Relaxed structures from a DFT study of these cases:
- bis(ethylcyclopentadienyl)ruthenium adsorbed on a full inhibitor layer of butyltrihydroxysilane (bound by Si(nBu)(OH)3 → SiC4H11O3* + H*; 2.8 per nm²) on methylated amorphous SiO2 (a model of SiOCH), with 2.8 Si-CH3 and 1.4 OH per nm²
- the reaction [C4H10O3Si]H* + Ru(EtCp)2 → [C4H10O3Si]Ru(EtCp)* + EtCpH (Ru(EtCp)2 = bis(ethylcyclopentadienyl)ruthenium) at a full inhibitor layer of butyltrihydroxysilane (bound by Si(nBu)(OH)3 → SiC4H11O3* + H*; 2.8 per nm²) on methylated amorphous SiO2 (a model of SiOCH), with 2.8 Si-CH3 and 1.4 OH per nm²
- the reaction O-H* + Ru(EtCp)2 → O-Ru(EtCp)* + EtCpH (Ru(EtCp)2 = bis(ethylcyclopentadienyl)ruthenium) at a full inhibitor layer of butyltrihydroxysilane (bound by Si(nBu)(OH)3 → SiC4H11O3* + H*; 2.8 per nm²) on methylated amorphous SiO2 (a model of SiOCH), with 2.8 Si-CH3 and 1.4 OH per nm²
- bis(ethylcyclopentadienyl)ruthenium adsorbed on a full inhibitor layer of butyltrihydroxysilane (bound by Si(nBu)(OH)3 → SiC4H11O3* + H*; 2.8 per nm²), less one molecule per cell, on methylated amorphous SiO2 (a model of SiOCH), with 2.8 Si-CH3 and 1.4 OH per nm²
- the reaction [C4H10O3Si]H* + Ru(EtCp)2 → [C4H10O3Si]Ru(EtCp)* + EtCpH (Ru(EtCp)2 = bis(ethylcyclopentadienyl)ruthenium) at a full inhibitor layer of butyltrihydroxysilane (bound by Si(nBu)(OH)3 → SiC4H11O3* + H*; 2.8 per nm²), less one molecule per cell, on methylated amorphous SiO2 (a model of SiOCH), with 2.8 Si-CH3 and 1.4 OH per nm²
- the reaction O-H* + Ru(EtCp)2 → O-Ru(EtCp)* + EtCpH (Ru(EtCp)2 = bis(ethylcyclopentadienyl)ruthenium) at a full inhibitor layer of butyltrihydroxysilane (bound by Si(nBu)(OH)3 → SiC4H11O3* + H*; 2.8 per nm²), less one molecule per cell, on methylated amorphous SiO2 (a model of SiOCH), with 2.8 Si-CH3 and 1.4 OH per nm²

They can include metastable forms and reference structures, such as a clean host or a free molecule. Learned potentials proposed many of the starting structures, and made any amorphous part.

A slab (C30H74O65RuSi32), relaxed in r2SCAN+rVV10 with the first 34 atoms held:
202
Lattice="12.0481 0 0 -0.1842 12.0409 0 0 0 30" pbc="T T F"
H 6.495 8.504 6
H 1.397 2.37 6.221
H 5.891 4.253 6.189
H 11.44 11.547 6.236
O 0.269 11.591 6.618
O 0.771 2.226 6.933
O 8.161 3.645 7.092
H 10.633 4.226 7.212
Si 6.606 3.958 7.436
Si 6.571 8.685 7.449
Si 0.771 0.764 7.654
O 7.192 10.182 7.744
H 2.94 4.14 7.884
Si 9.444 3.98 8.027
O 5.941 2.668 8.148
O 7.549 7.546 8.092
O 5.076 8.57 8.086
O 2.237 0.405 8.21
O 6.488 5.182 8.481
O 9.145 0.083 8.704
O 11.695 0.874 8.784
O 9.067 5.368 8.81
O 3.884 10.753 8.875
O 9.703 2.679 8.951
Si 7.654 6.183 8.968
Si 7.948 10.878 9.001
Si 3.326 0.06 9.346
Si 10.2 1.178 9.301
Si 4.285 9.267 9.312
O 8.806 9.659 9.647
O 2.968 8.441 9.835
O 6.863 11.426 10.101
O 5.329 9.28 10.562
O 2.308 11.819 10.685
Si 2.933 4.273 9.358
O 2.933 5.865 9.54
Si 5.319 2.523 9.625
O 4.471 1.154 9.653
O 4.316 3.72 9.994
O 1.727 3.552 10.193
O 7.321 6.498 10.51
O 6.577 2.661 10.62
Si 2.913 7.036 10.625
O 10.248 1.028 10.91
Si 9.25 9.513 11.21
O 10.793 9.883 11.432
O 1.561 6.913 11.469
O 4.251 7.03 11.556
O 11.695 3.051 11.715
Si 1.25 3.24 11.727
O 9.027 3.198 11.748
Si 7.133 11.558 11.71
O 9.034 8.005 11.786
Si 7.537 2.56 11.894
Si 5.045 8.41 11.923
Si 10.339 2.239 11.992
Si 7.701 7.093 11.953
O 8.316 10.519 12.067
Si 2.001 0.234 12.153
O 7.798 0.994 12.15
O 1.964 1.866 12.259
O 0.33 11.703 12.392
H 10.955 6.761 12.456
O 6.485 7.999 12.533
O 1.588 4.532 12.67
O 11.457 5.966 12.663
Si 1.02 6.069 12.747
O 5.909 11.304 12.731
Si 11.56 10.369 12.78
O 4.103 9.236 12.915
H 7.536 5.095 13.03
O 8.058 5.915 13.001
O 6.833 3.281 13.167
O 2.763 11.556 13.245
O 0.398 9.118 13.278
O 10.285 1.623 13.491
Si 3.454 10.277 13.97
O 10.548 10.705 14.006
H 10.165 11.593 13.983
O 1.552 6.896 14.051
H 9.243 5.891 14.237
Si 5.952 11.644 14.361
Si 1.166 8.411 14.53
O 6.039 1.21 14.6
Si 6.805 2.64 14.702
H 7.914 10.176 14.654
O 2.437 9.373 14.845
O 4.604 10.912 14.912
Si 9.958 2.2 15.001
O 8.365 2.458 15.124
O 9.744 5.837 15.074
O 10.861 3.512 15.247
H 10.455 4.423 15.182
H 7.736 8.126 15.161
C 7.43 10.972 15.218
H 8.174 11.744 15.417
H 4.863 3.854 15.529
H 0.63 3.721 15.659
H 6.354 4.8 15.717
C 5.921 3.802 15.798
H 6.677 6.854 15.76
O 0.232 8.345 15.825
H 11.515 10.753 15.763
O 10.361 1.022 16.011
C 7.547 7.463 16.006
O 1.444 3.783 16.195
H 7.12 10.564 16.183
H 3.754 6.415 16.303
Si 9.045 6.482 16.419
H 5.035 8.748 16.368
O -0.052 11.223 16.459
H 5.992 3.491 16.841
H 0.997 2.005 16.892
H 7.284 8.09 16.86
O 0.264 6.005 17.025
H 5.036 0.062 17.126
Si 11.395 0.434 17.144
H 2.552 7.398 17.093
O 10.14 7.482 17.088
Si 11.763 7.525 17.145
C 3.382 6.711 17.291
O 8.709 5.239 17.391
C 4.708 8.854 17.404
H 3.798 9.458 17.393
Si 1.255 4.801 17.475
O 0.464 1.553 17.568
H 3.783 2.379 17.675
H 5.472 9.422 17.942
C 5.205 0.68 17.995
C 4.456 7.495 18.038
H 9.833 10.019 17.968
H 3.636 4.701 18.08
C 2.873 5.486 18.057
H 5.38 6.907 18.082
H 8.483 11.124 18.053
C 4.53 1.905 18.295
H 0.363 3.052 18.514
H 1.634 11.181 18.508
H 7.936 2.598 18.605
C 9.392 10.813 18.582
O 0.517 3.998 18.707
C 0.247 8.344 18.699
H -0.095 9.379 18.732
C 10.35 12.003 18.701
O 8.768 3.021 18.835
H 1.333 8.356 18.809
Si 8.811 4.661 18.924
C 6.095 0.397 19.079
H 10.023 0.835 19.12
H 2.709 5.76 19.109
H 4.138 7.621 19.081
H 6.556 11.576 19.165
H 11.041 4.689 19.335
H 8.762 8.188 19.283
H 7.259 9.119 19.304
H 11.149 11.75 19.41
H 7.22 6.393 19.515
C 2.033 11.366 19.495
C 5.008 2.376 19.562
H 6.483 4.816 19.597
O 10.201 5.094 19.627
H 11.87 7.811 19.554
Ru 4.043 0.449 19.813
C 8.202 8.949 19.833
H 3.393 9.619 19.819
C 7.388 5.372 19.875
C 9.022 10.226 19.941
H 1.274 1.271 20.08
C 5.98 1.439 20.06
H 4.675 3.271 20.067
C 2.972 10.541 20.189
C 1.933 0.454 20.326
H 9.946 10.015 20.491
H 8.488 10.981 20.53
H 7.956 8.541 20.816
H 7.697 2.104 21.118
C 6.778 1.541 21.324
H 5.964 10.412 21.344
C 7.538 5.4 21.397
H 5 8.94 21.39
C 2.697 0.318 21.525
C 3.276 11.15 21.451
H 7.099 0.535 21.61
H 8.429 5.979 21.66
H 6.151 7.004 21.679
H 7.718 4.39 21.782
H 5.428 5.42 21.821
C 5.338 9.79 21.987
C 6.32 6.002 22.086
H 5.726 3.208 22.241
H 2.7 1.01 22.354
C 6.026 2.187 22.481
C 4.159 10.591 22.522
H 5.122 1.623 22.709
H 5.952 9.398 22.799
H 4.52 11.412 23.148
H 3.554 9.952 23.178
H 6.651 2.229 23.374
C 6.461 6.076 23.599
H 7.332 6.674 23.879
H 6.595 5.081 24.03
H 5.583 6.526 24.065

A slab (C16H56O65Si32), relaxed in r2SCAN+rVV10 with the first 34 atoms held:
169
Lattice="12.0481 0 0 -0.1842 12.0409 0 0 0 30" pbc="T T F"
H 6.495 8.504 6
H 1.397 2.37 6.221
H 5.891 4.253 6.189
H 11.44 11.547 6.236
O 0.269 11.591 6.618
O 0.771 2.226 6.933
O 8.161 3.645 7.092
H 10.633 4.226 7.212
Si 6.606 3.958 7.436
Si 6.571 8.685 7.449
Si 0.771 0.764 7.654
O 7.192 10.182 7.744
H 2.94 4.14 7.884
Si 9.444 3.98 8.027
O 5.941 2.668 8.148
O 7.549 7.546 8.092
O 5.076 8.57 8.086
O 2.237 0.405 8.21
O 6.488 5.182 8.481
O 9.145 0.083 8.704
O 11.695 0.874 8.784
O 9.067 5.368 8.81
O 3.884 10.753 8.875
O 9.703 2.679 8.951
Si 7.654 6.183 8.968
Si 7.948 10.878 9.001
Si 3.326 0.06 9.346
Si 10.2 1.178 9.301
Si 4.285 9.267 9.312
O 8.806 9.659 9.647
O 2.968 8.441 9.835
O 6.863 11.426 10.101
O 5.329 9.28 10.562
O 2.308 11.819 10.685
Si 2.923 4.273 9.357
O 2.924 5.865 9.537
Si 5.315 2.526 9.626
O 4.472 1.154 9.652
O 4.307 3.72 9.991
O 1.717 3.551 10.191
O 7.325 6.5 10.51
O 6.558 2.678 10.642
Si 2.911 7.036 10.624
O 10.244 1.029 10.91
Si 9.257 9.516 11.207
O 10.802 9.885 11.417
O 1.561 6.914 11.469
O 4.254 7.026 11.548
O 11.693 3.042 11.728
Si 1.248 3.237 11.729
O 9.02 3.2 11.744
Si 7.135 11.555 11.709
O 9.038 8.011 11.786
Si 7.531 2.564 11.905
Si 5.044 8.406 11.921
Si 10.33 2.239 11.993
Si 7.707 7.097 11.951
O 7.787 0.995 12.148
O 8.329 10.528 12.062
Si 2.006 0.234 12.155
O 1.969 1.866 12.258
H 10.954 6.761 12.447
O 0.332 11.706 12.392
O 6.486 7.996 12.53
O 1.587 4.532 12.666
O 11.454 5.965 12.655
Si 1.018 6.068 12.744
O 5.918 11.286 12.733
Si 11.564 10.369 12.769
O 4.099 9.23 12.909
H 7.548 5.109 13.049
O 8.079 5.92 12.997
O 6.857 3.274 13.206
O 2.769 11.553 13.244
O 0.399 9.119 13.269
O 10.255 1.62 13.492
H 10.142 11.587 13.943
O 1.546 6.893 14.048
Si 3.455 10.27 13.97
O 10.537 10.705 13.983
H 9.261 5.922 14.243
Si 5.962 11.615 14.366
Si 1.162 8.41 14.524
O 6.06 1.182 14.606
H 7.968 10.2 14.62
Si 6.81 2.614 14.73
O 2.436 9.367 14.839
O 4.611 10.892 14.912
Si 9.969 2.209 15.002
O 9.75 5.87 15.086
H 7.735 8.166 15.072
O 8.368 2.448 15.198
O 10.839 3.547 15.201
H 10.428 4.461 15.16
C 7.453 10.956 15.21
H 8.172 11.745 15.437
H 4.881 3.887 15.509
H 6.702 6.847 15.614
H 0.562 3.77 15.654
H 11.508 10.79 15.695
O 0.22 8.343 15.809
C 5.893 3.701 15.879
C 7.528 7.497 15.907
O 10.406 1.065 16.031
H 6.4 4.654 16.036
O 1.384 3.838 16.178
H 7.16 10.502 16.159
H 3.726 6.374 16.305
H 4.957 8.72 16.337
Si 9.024 6.555 16.402
O -0.014 11.243 16.37
H 7.191 8.108 16.745
H 1.042 2.046 16.86
H 5.805 3.213 16.853
Si 11.477 0.441 17.121
O 0.209 6.039 17.087
H 2.539 7.378 17.09
O 10.113 7.551 17.08
Si 11.738 7.571 17.151
C 3.361 6.682 17.292
O 8.625 5.353 17.397
C 4.677 8.823 17.387
H 3.767 9.427 17.415
O 0.563 1.541 17.538
H 8.553 2.706 17.519
Si 1.202 4.818 17.487
H 5.466 9.389 17.888
H 9.77 10.079 17.879
C 4.446 7.465 18.028
H 3.573 4.666 18.091
C 2.832 5.472 18.067
H 5.374 6.881 18.057
H 8.507 11.276 18.08
O 8.903 2.939 18.383
H 0.379 3.033 18.533
C 9.411 10.871 18.549
H -0.049 9.496 18.625
O 0.461 3.991 18.699
C 0.236 8.444 18.67
C 10.455 11.986 18.683
Si 8.786 4.528 18.806
H 1.32 8.401 18.794
H 2.678 5.755 19.117
H 4.142 7.597 19.073
H 10.196 0.83 19.151
H 6.402 4.608 19.249
H 8.545 8.27 19.16
H 10.971 4.611 19.347
H 7.16 9.363 19.277
H 11.257 11.657 19.358
H 11.819 7.989 19.547
O 10.104 4.957 19.636
C 7.291 4.891 19.83
C 8.093 9.064 19.761
C 9.046 10.244 19.892
H 7.224 5.98 19.953
H 9.967 9.913 20.385
H 8.612 11.013 20.54
H 7.838 8.643 20.735
H 7.337 3.127 21.083
C 7.252 4.214 21.202
H 5.113 4.208 21.405
H 8.128 4.523 21.783
C 5.985 4.534 21.985
H 5.894 5.622 22.084
H 6.037 2.8 23.285
C 5.962 3.887 23.362
H 5.043 4.119 23.903
H 6.802 4.231 23.969

A slab (C30H74O65RuSi32), relaxed in r2SCAN+rVV10 with the first 34 atoms held:
202
Lattice="12.0481 0 0 -0.1842 12.0409 0 0 0 30" pbc="T T F"
H 6.495 8.504 6
H 1.397 2.37 6.221
H 5.891 4.253 6.189
H 11.44 11.547 6.236
O 0.269 11.591 6.618
O 0.771 2.226 6.933
O 8.161 3.645 7.092
H 10.633 4.226 7.212
Si 6.606 3.958 7.436
Si 6.571 8.685 7.449
Si 0.771 0.764 7.654
O 7.192 10.182 7.744
H 2.94 4.14 7.884
Si 9.444 3.98 8.027
O 5.941 2.668 8.148
O 7.549 7.546 8.092
O 5.076 8.57 8.086
O 2.237 0.405 8.21
O 6.488 5.182 8.481
O 9.145 0.083 8.704
O 11.695 0.874 8.784
O 9.067 5.368 8.81
O 3.884 10.753 8.875
O 9.703 2.679 8.951
Si 7.654 6.183 8.968
Si 7.948 10.878 9.001
Si 3.326 0.06 9.346
Si 10.2 1.178 9.301
Si 4.285 9.267 9.312
O 8.806 9.659 9.647
O 2.968 8.441 9.835
O 6.863 11.426 10.101
O 5.329 9.28 10.562
O 2.308 11.819 10.685
Si 2.973 4.273 9.347
O 2.997 5.869 9.496
Si 5.34 2.506 9.634
O 4.467 1.152 9.651
O 4.337 3.709 10.002
O 1.745 3.588 10.176
O 7.308 6.524 10.494
O 6.59 2.598 10.635
Si 2.932 7.025 10.589
O 10.283 1.09 10.923
Si 9.225 9.46 11.211
O 1.542 6.857 11.38
O 10.768 9.854 11.429
O 11.654 3.178 11.625
O 4.23 7.024 11.566
Si 1.214 3.255 11.678
Si 7.14 11.526 11.712
O 8.969 3.203 11.814
O 9.044 7.943 11.773
Si 7.508 2.493 11.948
Si 5.053 8.396 11.913
Si 10.334 2.314 12.011
Si 7.691 7.032 11.976
Si 1.966 0.235 12.133
O 7.89 0.929 12.13
O 8.277 10.438 12.077
O 1.88 1.866 12.226
H 11.009 6.775 12.318
O 0.308 11.68 12.397
O 6.483 7.992 12.524
O 1.584 4.521 12.67
Si 1.085 6.072 12.708
O 5.894 11.308 12.725
O 11.502 6.08 12.773
Si 11.57 10.319 12.754
O 4.082 9.226 12.891
O 7.829 5.817 12.978
O 0.503 9.074 13.126
O 6.67 2.97 13.229
O 2.747 11.568 13.224
O 10.473 1.854 13.548
H 8.591 5.459 13.486
H 10.521 5.244 13.941
Si 3.448 10.288 13.924
O 1.691 6.901 13.982
O 10.646 10.496 14.058
Si 1.206 8.411 14.421
Si 6.003 11.415 14.385
H 10.303 11.356 14.379
O 9.786 4.988 14.532
H 7.067 9.295 14.531
H 1.151 3.165 14.721
H 9.603 8.057 14.716
Si 6.852 2.445 14.772
O 2.43 9.394 14.836
H 8.288 10.524 14.791
O 6.331 0.901 14.865
O 4.56 10.865 14.926
H 1.045 0.467 14.984
C 7.26 10.253 15.014
Si 9.972 2 15.119
O 8.42 2.47 15.129
H 8.005 7.421 15.122
H 3.747 6.306 15.282
C 1.602 2.585 15.509
C 9.025 7.545 15.49
O 9.96 0.399 15.579
H 4.773 3.384 15.59
C 1.508 1.165 15.666
H 6.093 4.555 15.661
O 0.243 8.301 15.708
C 5.828 3.512 15.842
Si 9.711 5.889 15.907
O 10.849 2.817 16.131
O 4.175 6.477 16.127
H 7.149 10.102 16.088
H 10.602 9.957 16.168
H 8.977 8.211 16.354
O 11.204 6.051 16.548
C 2.276 3.139 16.636
H 2.502 4.182 16.784
C 2.137 0.826 16.92
H 5.971 3.296 16.901
H 5.944 6.472 16.851
Si 0.22 7.202 16.94
H 3.24 9.087 16.901
O 8.719 5.155 16.962
O 1.688 6.495 17
O 10.163 10.254 16.977
H 7.563 0.122 17.082
H 1.348 10.842 17.072
H 3.085 11.117 17.08
Si 9.749 11.821 17.088
Ru 0.466 2.179 17.249
Si 3.219 6.913 17.395
C 2.626 2.037 17.488
O 6.582 6.732 17.532
C 2.132 11.493 17.472
O 3.323 8.516 17.674
O 11.097 0.6 17.95
C 8.09 11.997 17.899
Si 7.723 5.727 18.12
H 11.786 4.566 18.198
H 7.759 9.876 18.185
H 5.541 11.019 18.243
H 3.149 2.109 18.429
H 8.241 0.883 18.483
H 9.554 2.924 18.474
C 11.902 8.046 18.529
H 10.947 8.569 18.499
H 3.992 4.981 18.622
C 11.625 3.613 18.678
H 0.634 8.782 18.736
C 7.616 10.808 18.743
O 7.069 4.377 18.803
H 10.958 0.782 18.899
C 3.736 6.007 18.922
H 8.726 7.759 18.995
C 2.147 11.417 18.993
C 10.27 3.256 19.237
C 6.15 10.915 19.15
H 6.267 4.535 19.307
H 4.659 6.464 19.296
H 11.89 7.324 19.349
H 5.803 8.795 19.348
H 2.325 10.391 19.314
C 0.555 2.885 19.383
C 8.632 6.737 19.384
H 1.194 11.758 19.402
H 2.942 12.035 19.417
H 1.573 3.211 19.549
H 9.655 6.363 19.496
H 1.735 5.569 19.616
H 8.238 10.708 19.642
H 9.799 4.133 19.701
H 5.999 11.836 19.728
C 5.681 9.704 19.943
C 2.67 5.973 20.02
H 4.626 9.781 20.211
C 10.571 2.225 20.295
H 2.443 6.994 20.349
C 11.911 2.041 20.365
H 8.94 0.862 20.536
H 6.897 7.082 20.637
C 7.944 6.774 20.752
H 3.362 4.133 20.883
H 6.26 9.591 20.864
H 8.005 3.115 20.972
H 0.364 1.37 21.054
C 9.523 1.572 21.138
C 3.083 5.138 21.227
H 7.919 5.763 21.178
H 8.646 8.723 21.309
H 3.988 5.568 21.672
C 8.622 7.715 21.741
C 8.549 2.58 21.753
H 1.084 4.577 21.841
H 10.009 0.982 21.92
H 9.668 7.412 21.862
C 1.979 5.034 22.27
H 7.822 2.075 22.39
H 9.083 3.315 22.359
H 1.701 6.023 22.642
H 6.885 8.065 22.989
H 2.286 4.431 23.126
C 7.926 7.746 23.094
H 7.92 6.754 23.552
H 8.416 8.43 23.787

A slab (C23H64O65RuSi32), relaxed in r2SCAN+rVV10 with the first 34 atoms held:
185
Lattice="12.0481 0 0 -0.1842 12.0409 0 0 0 30" pbc="T T F"
H 6.495 8.504 6
H 1.397 2.37 6.221
H 5.891 4.253 6.189
H 11.44 11.547 6.236
O 0.269 11.591 6.618
O 0.771 2.226 6.933
O 8.161 3.645 7.092
H 10.633 4.226 7.212
Si 6.606 3.958 7.436
Si 6.571 8.685 7.449
Si 0.771 0.764 7.654
O 7.192 10.182 7.744
H 2.94 4.14 7.884
Si 9.444 3.98 8.027
O 5.941 2.668 8.148
O 7.549 7.546 8.092
O 5.076 8.57 8.086
O 2.237 0.405 8.21
O 6.488 5.182 8.481
O 9.145 0.083 8.704
O 11.695 0.874 8.784
O 9.067 5.368 8.81
O 3.884 10.753 8.875
O 9.703 2.679 8.951
Si 7.654 6.183 8.968
Si 7.948 10.878 9.001
Si 3.326 0.06 9.346
Si 10.2 1.178 9.301
Si 4.285 9.267 9.312
O 8.806 9.659 9.647
O 2.968 8.441 9.835
O 6.863 11.426 10.101
O 5.329 9.28 10.562
O 2.308 11.819 10.685
Si 2.924 4.27 9.355
O 2.92 5.864 9.527
Si 5.319 2.523 9.629
O 4.467 1.154 9.653
O 4.301 3.713 9.992
O 1.706 3.57 10.194
O 7.382 6.482 10.528
O 6.556 2.651 10.644
Si 2.941 7.031 10.613
O 10.24 1.043 10.905
Si 9.248 9.511 11.205
O 10.769 9.976 11.416
O 1.606 6.934 11.483
O 4.29 6.999 11.522
O 11.645 3.081 11.692
Si 1.199 3.253 11.715
Si 7.125 11.527 11.713
O 8.951 3.19 11.822
O 9.107 7.995 11.758
Si 5.097 8.367 11.902
Si 10.289 2.256 11.983
Si 7.47 2.517 11.954
Si 7.787 7.05 11.99
Si 2.005 0.25 12.146
O 7.817 0.949 12.126
O 8.281 10.464 12.081
O 1.934 1.884 12.254
H 10.929 6.826 12.26
O 0.351 11.712 12.446
O 11.413 6.03 12.509
O 6.535 7.971 12.508
O 1.521 4.545 12.676
Si 0.962 6.087 12.695
Si 11.543 10.389 12.774
O 5.91 11.274 12.759
O 4.115 9.194 12.875
O 8.078 5.917 13.072
O 6.636 2.996 13.247
O 0.38 9.087 13.164
O 2.815 11.585 13.22
O 10.308 1.607 13.456
H 8.904 5.768 13.565
Si 3.465 10.256 13.893
O 1.449 6.889 14.055
O 10.609 10.604 14.073
H 10.266 11.48 14.297
Si 6.025 11.398 14.411
Si 1.11 8.449 14.452
H 7.161 9.3 14.691
H 2.476 2.3 14.814
Si 6.84 2.462 14.78
O 2.398 9.392 14.756
O 6.344 0.903 14.876
H 3.521 6.601 14.881
H 8.333 10.601 14.886
O 4.585 10.799 14.93
Si 9.939 2.001 14.993
H 10.577 4.529 15.027
O 10.14 5.42 15.021
O 8.427 2.561 15.101
C 7.313 10.298 15.108
H 1.827 4.829 15.545
O 4.192 6.857 15.522
O 11.002 3.013 15.587
O 9.952 0.549 15.749
H 4.851 3.578 15.712
C 2.354 2.662 15.827
O 0.214 8.49 15.802
H 9.417 8.312 15.918
C 5.907 3.497 15.972
H 6.324 4.507 15.992
H 8.014 7.243 16.022
C 2.012 3.996 16.205
H 7.19 10.224 16.192
H 2.158 11.928 16.253
H 11.249 10.456 16.443
Si 10.058 6.01 16.528
C 8.97 7.494 16.49
H 4.152 9.467 16.585
H 3.931 0.336 16.82
Ru 0.534 2.652 16.834
C 2.481 1.854 17.024
H 5.967 3.058 16.973
Si 3.677 7.303 17.009
C 2.863 0.413 17.062
O 11.549 6.339 17.133
O 2.048 7.115 17.074
Si 0.509 7.613 17.174
Si 10.275 0.154 17.299
O 4.127 8.844 17.321
O 11.082 10.915 17.276
O 9.431 4.874 17.53
H 8.761 7.858 17.498
C 1.892 4.005 17.642
H 7.697 12.019 17.564
O 11.108 1.427 17.971
C 2.224 2.707 18.142
H 4.307 5.217 18.107
H 1.59 4.854 18.235
H 8.667 9.752 18.226
C 4.44 6.28 18.345
H 5.52 6.472 18.341
C 8.53 11.902 18.268
H 2.703 10.725 18.353
C 2.4 11.772 18.393
H 10.578 2.053 18.519
H 6.857 4.454 18.643
H 1.337 11.823 18.638
C 0.238 8.548 18.731
H 11.248 8.864 18.84
H 0.863 9.439 18.784
H 6.3 10.31 18.77
H 8.58 0.661 19.005
C 8.432 10.534 18.953
Si 9.064 4.681 19.084
H 3.148 0.204 19.201
H 2.203 2.404 19.178
O 7.453 4.723 19.347
O 9.634 3.154 19.448
H 7.175 8.086 19.522
H 0.493 7.895 19.571
C 7.06 10.255 19.557
H 2.794 6.363 19.742
C 3.868 6.586 19.733
H 9.688 6.934 19.714
H 9.201 10.454 19.732
H 3.95 7.661 19.935
H 10.913 5.788 20.201
C 9.829 5.953 20.186
C 6.986 8.893 20.235
H 9.323 2.791 20.281
H 6.814 11.044 20.278
H 4.468 4.738 20.645
H 6.002 8.716 20.672
C 4.546 5.811 20.856
H 5.617 6.038 20.851
H 7.728 8.809 21.035
C 9.273 6.003 21.612
H 8.196 6.198 21.574
H 9.884 8.03 21.956
H 9.386 5.027 22.102
C 3.949 6.119 22.222
H 2.886 5.864 22.252
C 9.948 7.066 22.473
H 4.036 7.184 22.455
H 11.016 6.837 22.555
H 4.447 5.563 23.017
H 8.271 7.445 23.791
C 9.329 7.177 23.859
H 9.393 6.227 24.395
H 9.828 7.935 24.465

A slab (C16H56O65Si32), relaxed in r2SCAN+rVV10 with the first 34 atoms held:
169
Lattice="12.0481 0 0 -0.1842 12.0409 0 0 0 30" pbc="T T F"
H 6.495 8.504 6
H 1.397 2.37 6.221
H 5.891 4.253 6.189
H 11.44 11.547 6.236
O 0.269 11.591 6.618
O 0.771 2.226 6.933
O 8.161 3.645 7.092
H 10.633 4.226 7.212
Si 6.606 3.958 7.436
Si 6.571 8.685 7.449
Si 0.771 0.764 7.654
O 7.192 10.182 7.744
H 2.94 4.14 7.884
Si 9.444 3.98 8.027
O 5.941 2.668 8.148
O 7.549 7.546 8.092
O 5.076 8.57 8.086
O 2.237 0.405 8.21
O 6.488 5.182 8.481
O 9.145 0.083 8.704
O 11.695 0.874 8.784
O 9.067 5.368 8.81
O 3.884 10.753 8.875
O 9.703 2.679 8.951
Si 7.654 6.183 8.968
Si 7.948 10.878 9.001
Si 3.326 0.06 9.346
Si 10.2 1.178 9.301
Si 4.285 9.267 9.312
O 8.806 9.659 9.647
O 2.968 8.441 9.835
O 6.863 11.426 10.101
O 5.329 9.28 10.562
O 2.308 11.819 10.685
Si 2.935 4.274 9.354
O 2.943 5.868 9.517
Si 5.317 2.522 9.624
O 4.47 1.154 9.651
O 4.315 3.719 9.993
O 1.726 3.558 10.185
O 7.362 6.475 10.521
O 6.576 2.655 10.616
Si 2.913 7.029 10.612
O 10.232 1.067 10.912
Si 9.254 9.538 11.212
O 1.552 6.878 11.439
O 10.784 9.949 11.44
O 4.255 7.016 11.539
O 11.676 3.088 11.683
Si 1.239 3.237 11.714
Si 7.128 11.563 11.706
O 8.981 3.251 11.793
O 9.067 8.02 11.756
Si 7.498 2.55 11.915
Si 5.069 8.38 11.915
Si 10.319 2.281 11.987
Si 7.755 7.086 11.953
O 7.828 0.991 12.132
O 8.272 10.491 12.069
Si 2.014 0.227 12.164
O 1.95 1.864 12.248
H 10.996 6.825 12.496
O 6.509 7.949 12.538
O 0.352 11.706 12.459
H 8.596 5.137 12.645
O 1.573 4.522 12.666
Si 1.039 6.065 12.748
O 5.88 11.348 12.712
O 11.463 6.025 12.761
Si 11.564 10.367 12.804
O 4.131 9.203 12.917
O 8.135 5.91 13.011
O 6.735 3.168 13.19
O 0.491 9.124 13.183
O 2.819 11.555 13.237
O 10.284 1.702 13.487
O 1.632 6.906 14.016
Si 3.491 10.26 13.961
O 10.478 10.601 13.96
Si 5.967 11.605 14.353
Si 1.206 8.417 14.458
H 7.792 9.983 14.642
O 6.024 1.142 14.715
Si 6.747 2.595 14.724
H 8.673 5.877 14.708
O 2.451 9.387 14.848
H 8.36 11.62 14.818
H 10.701 10.683 14.905
O 4.656 10.829 14.927
Si 9.919 2.283 14.959
O 10.677 3.703 15.098
C 7.529 10.954 15.054
O 8.314 2.449 15.172
H 0.522 3.88 15.283
H 7.237 8.119 15.305
H 10.164 4.496 15.376
H 4.807 3.815 15.554
O 8.991 5.683 15.612
O 0.222 8.33 15.719
C 5.859 3.742 15.842
O 1.311 4.114 15.798
H 6.3 4.74 15.789
O 10.47 1.225 16.024
H 7.441 10.867 16.138
H 6.327 7.035 16.343
C 7.174 7.723 16.319
H 3.726 6.21 16.44
O 10.643 10.813 16.715
Si 8.711 6.82 16.773
H 2.403 7.292 16.763
H 5.901 3.399 16.879
O 9.981 7.857 16.87
H 10.113 10.039 16.945
O 11.869 6.004 16.989
Si 11.6 7.602 17.009
H 6.941 8.55 16.992
H 8.426 3.523 17.111
Si 0.933 4.811 17.213
Si 10.455 0.262 17.317
C 3.137 6.647 17.254
H 4.504 8.284 17.481
H 8.062 0.543 17.595
H 0.112 2.811 18.027
O 8.829 3.398 17.975
C 2.433 5.522 18.025
C 4.029 7.534 18.121
H 8.243 10.127 18.131
O 11.717 0.858 18.196
H 3.133 4.71 18.248
O 8.564 6.04 18.178
H 5.644 6.09 18.231
C 8.86 0.214 18.27
O 0.235 3.745 18.254
H 0.09 9.466 18.497
C 0.168 8.379 18.559
H 1.218 8.135 18.724
H 3.407 8.092 18.83
C 5.081 6.752 18.893
C 8.332 10.902 18.904
H 8.908 0.99 19.04
Si 8.84 4.662 19.031
H 2.098 5.89 19.005
H 11.823 0.546 19.096
H 11.036 4.351 19.267
H 5.802 7.41 19.384
H 11.646 8.026 19.421
H 7.345 10.957 19.377
H 10.338 10.355 19.468
H 4.622 6.13 19.663
O 10.272 4.688 19.781
H 8.907 8.318 19.81
H 6.582 4.899 19.877
C 9.351 10.439 19.939
H 6.967 2.435 20.024
C 7.507 4.51 20.309
C 8.984 9.103 20.568
H 9.444 11.207 20.714
H 9.284 2.369 20.901
C 7.254 3.097 20.851
H 7.757 5.187 21.135
H 8.02 9.167 21.079
H 9.728 8.784 21.3
H 7.719 0.437 21.447
H 6.395 3.119 21.531
C 8.437 2.479 21.588
C 8.081 1.135 22.207
H 8.78 3.17 22.365
H 8.936 0.674 22.704
H 7.286 1.246 22.949
